Relaxed structures: Fm-3m BaF2(111) on Immm CsO(010)

2 cells of BaF2(111) on 1 of CsO(010), with [10-1] along [100]; the film is strained by −0.7% and −1.7% in the plane and +1.1% along its normal. The learned potential PET-MAD placed the film on the substrate, for up to three pairs of terminations. DFT then relaxed up to 6 Å on each side of the interface, with the rest of the substrate held and the rest of the film rigid, and the same atoms of each slab alone.

The interface (12 Ba, 12 Cs, 24 F and 12 O atoms), relaxed in r2SCAN+rVV10:
60
Lattice="4.2807 0 0 0 7.4847 0 0 0 53.76" pbc="T T F"
O 4.278 0.007 7.426
Cs 2.135 1.794 7.971
Cs 2.141 5.698 7.963
O 4.28 7.48 8.929
O 2.139 3.741 10.459
Cs 0.001 1.9 11.239
Cs 4.277 5.59 11.238
O 2.14 3.742 11.969
O 0 0 13.655
Cs 2.14 1.863 14.408
Cs 2.14 5.622 14.408
O 0 0 15.161
O 2.14 3.742 16.846
Cs 0 1.88 17.6
Cs 0 5.605 17.6
O 2.14 3.742 18.353
O 0.012 7.415 20.061
Cs 2.149 1.791 20.765
Cs 2.152 5.58 20.828
O 0.012 7.464 21.557
O 2.137 3.744 23.219
Cs 0.001 1.881 23.949
Cs 4.278 5.553 24.137
O 2.137 3.67 24.7
F 2.136 6.514 26.397
F 4.277 2.465 26.755
Ba 2.137 3.815 27.281
Ba 4.277 0.078 27.621
F 4.277 5.074 28.313
F 2.137 1.322 28.449
F 2.137 3.826 30.097
F 4.277 0.058 30.191
Ba 4.277 5.041 31.044
Ba 2.137 1.347 31.088
F 4.277 2.577 31.988
F 2.137 6.32 31.988
F 2.139 1.321 33.751
F 4.279 5.064 33.751
Ba 4.278 2.574 34.667
Ba 2.137 6.316 34.667
F 4.277 0.083 35.581
F 2.137 3.825 35.581
F 4.279 2.569 37.345
F 2.139 6.311 37.345
Ba 4.278 0.079 38.26
Ba 2.137 3.821 38.26
F 2.137 1.33 39.175
F 4.277 5.072 39.175
F 4.279 0.074 40.938
F 2.139 3.816 40.938
Ba 2.134 1.327 41.865
Ba 4.274 5.069 41.865
F 4.278 2.581 42.798
F 2.138 6.324 42.798
F 2.137 1.32 44.521
F 4.278 5.062 44.521
Ba 4.275 2.571 45.456
Ba 2.135 6.313 45.456
F 4.278 0.082 46.314
F 2.137 3.824 46.314

The strained slab of Fm-3m BaF2(111) alone (12 Ba and 24 F atoms), relaxed in r2SCAN+rVV10:
36
Lattice="4.2807 0 0 0 7.4847 0 0 0 33.6" pbc="T T F"
F 4.276 2.569 6.952
F 2.138 6.31 6.954
Ba 4.274 0.075 7.809
Ba 2.132 3.818 7.808
F 2.136 1.328 8.742
F 4.276 5.072 8.743
F 4.278 0.076 10.464
F 2.138 3.817 10.463
Ba 2.138 1.325 11.396
Ba 4.277 5.067 11.399
F 4.278 2.581 12.323
F 2.138 6.323 12.323
F 2.139 1.325 14.086
F 4.28 5.067 14.086
Ba 4.279 2.577 15.002
Ba 2.138 6.319 15.002
F 4.278 0.086 15.916
F 2.138 3.828 15.916
F 4.28 2.572 17.68
F 2.139 6.314 17.68
Ba 4.279 0.082 18.595
Ba 2.138 3.824 18.595
F 2.138 1.333 19.51
F 4.278 5.075 19.51
F 4.28 0.077 21.273
F 2.139 3.819 21.273
Ba 2.134 1.33 22.2
Ba 4.275 5.072 22.2
F 4.279 2.584 23.133
F 2.138 6.327 23.133
F 2.138 1.323 24.856
F 4.278 5.066 24.856
Ba 4.276 2.574 25.791
Ba 2.136 6.316 25.791
F 4.278 0.085 26.648
F 2.138 3.827 26.648
